Relaxed surfaces of YCa4Si2Ni8 (I41/a)

Miller indices refer to the conventional cell with roughly a = 11.4 Å, c = 7.2 Å. A slab's termination, or an adsorbate's site, needn't be the most stable one. Unless it was free, the lattice is the bulk crystal's, which may come from another functional.

A (100) slab with N added as an adsorbate (16 Ca, 1 N, 32 Ni, 8 Si and 4 Y atoms), relaxed in RPBE with the first 42 atoms held:
61
Lattice="7.2582 0 0 0 11.6272 0 0 0 26.398" pbc="T T F"
Ca 5.395 0.868 6.224
Ca 0.048 6.681 6.224
Ca 3.236 3.709 6.916
Ni 6.312 3.796 6.861
Ca 2.208 9.522 6.916
Ni 6.39 9.609 6.861
Ni 0.761 2.183 7.409
Ni 4.683 7.997 7.409
Ni 2.72 0.665 7.779
Ni 2.723 6.478 7.779
Ni 0.874 4.682 8.272
Ni 4.569 10.496 8.272
Y 5.381 5.689 8.748
Y 0.062 11.503 8.748
Si 6.222 2.745 8.879
Si 6.48 8.559 8.879
Ni 4.598 1.125 9.267
Ni 0.845 6.938 9.267
Ni 2.777 5.31 9.935
Ni 2.667 11.124 9.935
Ca 1.936 2.378 9.97
Ca 3.508 8.191 9.97
Ni 4.696 3.575 10.47
Ni 0.748 9.389 10.47
Ni 6.51 1.693 11.016
Ni 6.192 7.506 11.016
Ca 0.121 4.621 11.155
Ca 5.322 10.435 11.155
Si 0.907 0 11.684
Si 4.536 5.814 11.684
Ca 3.75 1.192 12.214
Ca 1.693 7.006 12.214
Ni 2.881 4.121 12.353
Ni 2.563 9.935 12.353
Ni 1.067 2.238 12.899
Ni 4.377 8.052 12.899
Ni 6.406 0.503 13.434
Ca 5.565 3.436 13.399
Ni 6.296 6.317 13.434
Ca 7.137 9.25 13.399
Ni 0.962 4.657 14.088
Ni 4.482 10.47 14.088
Y 1.788 0.074 14.539
Si 2.547 3.005 14.524
Si 2.827 8.827 14.48
Y 3.703 5.896 14.678
Ni 1.012 7.044 15.029
Ni 4.432 1.141 15.051
Ni 6.588 5.328 15.662
Ni 6.339 11.158 15.661
Ni 1.184 9.498 16.092
Ni 4.031 3.306 16.216
Ca 6.773 2.402 16.379
Ca 5.871 7.986 16.48
Ni 2.304 1.642 16.646
Ni 2.876 7.921 16.575
N 3.906 6.494 17.116
Si 4.971 5.107 17.207
Ca 3.806 10.882 17.207
Si 0.763 11.455 17.207
Ca 1.857 5.16 17.326

A (100) slab (16 Ca, 32 Ni, 8 Si and 4 Y atoms), relaxed in RPBE with the first 42 atoms held:
60
Lattice="7.2582 0 0 0 11.6272 0 0 0 26.398" pbc="T T F"
Ca 5.395 0.868 6.224
Ca 0.048 6.681 6.224
Ca 3.236 3.709 6.916
Ni 6.312 3.796 6.861
Ca 2.208 9.522 6.916
Ni 6.39 9.609 6.861
Ni 0.761 2.183 7.409
Ni 4.683 7.997 7.409
Ni 2.72 0.665 7.779
Ni 2.723 6.478 7.779
Ni 0.874 4.682 8.272
Ni 4.569 10.496 8.272
Y 5.381 5.689 8.748
Y 0.062 11.503 8.748
Si 6.222 2.745 8.879
Si 6.48 8.559 8.879
Ni 4.598 1.125 9.267
Ni 0.845 6.938 9.267
Ni 2.777 5.31 9.935
Ni 2.667 11.124 9.935
Ca 1.936 2.378 9.97
Ca 3.508 8.191 9.97
Ni 4.696 3.575 10.47
Ni 0.748 9.389 10.47
Ni 6.51 1.693 11.016
Ni 6.192 7.506 11.016
Ca 0.121 4.621 11.155
Ca 5.322 10.435 11.155
Si 0.907 0 11.684
Si 4.536 5.814 11.684
Ca 3.75 1.192 12.214
Ca 1.693 7.006 12.214
Ni 2.881 4.121 12.353
Ni 2.563 9.935 12.353
Ni 1.067 2.238 12.899
Ni 4.377 8.052 12.899
Ni 6.406 0.503 13.434
Ca 5.565 3.436 13.399
Ni 6.296 6.317 13.434
Ca 7.137 9.25 13.399
Ni 0.962 4.657 14.088
Ni 4.482 10.47 14.088
Y 1.808 0.04 14.548
Si 2.553 2.973 14.538
Si 2.885 8.785 14.536
Y 3.637 5.854 14.551
Ni 4.416 1.188 15.064
Ni 1.026 7.001 15.062
Ni 6.359 5.36 15.678
Ni 6.352 11.171 15.675
Ni 4.055 3.562 16.188
Ni 1.381 9.379 16.188
Ca 6.754 2.345 16.333
Ca 5.947 8.155 16.33
Ni 2.355 1.709 16.594
Ni 3.089 7.526 16.599
Ca 1.62 5.107 17.245
Si 4.652 5.572 17.208
Si 0.805 11.396 17.206
Ca 3.834 10.923 17.25
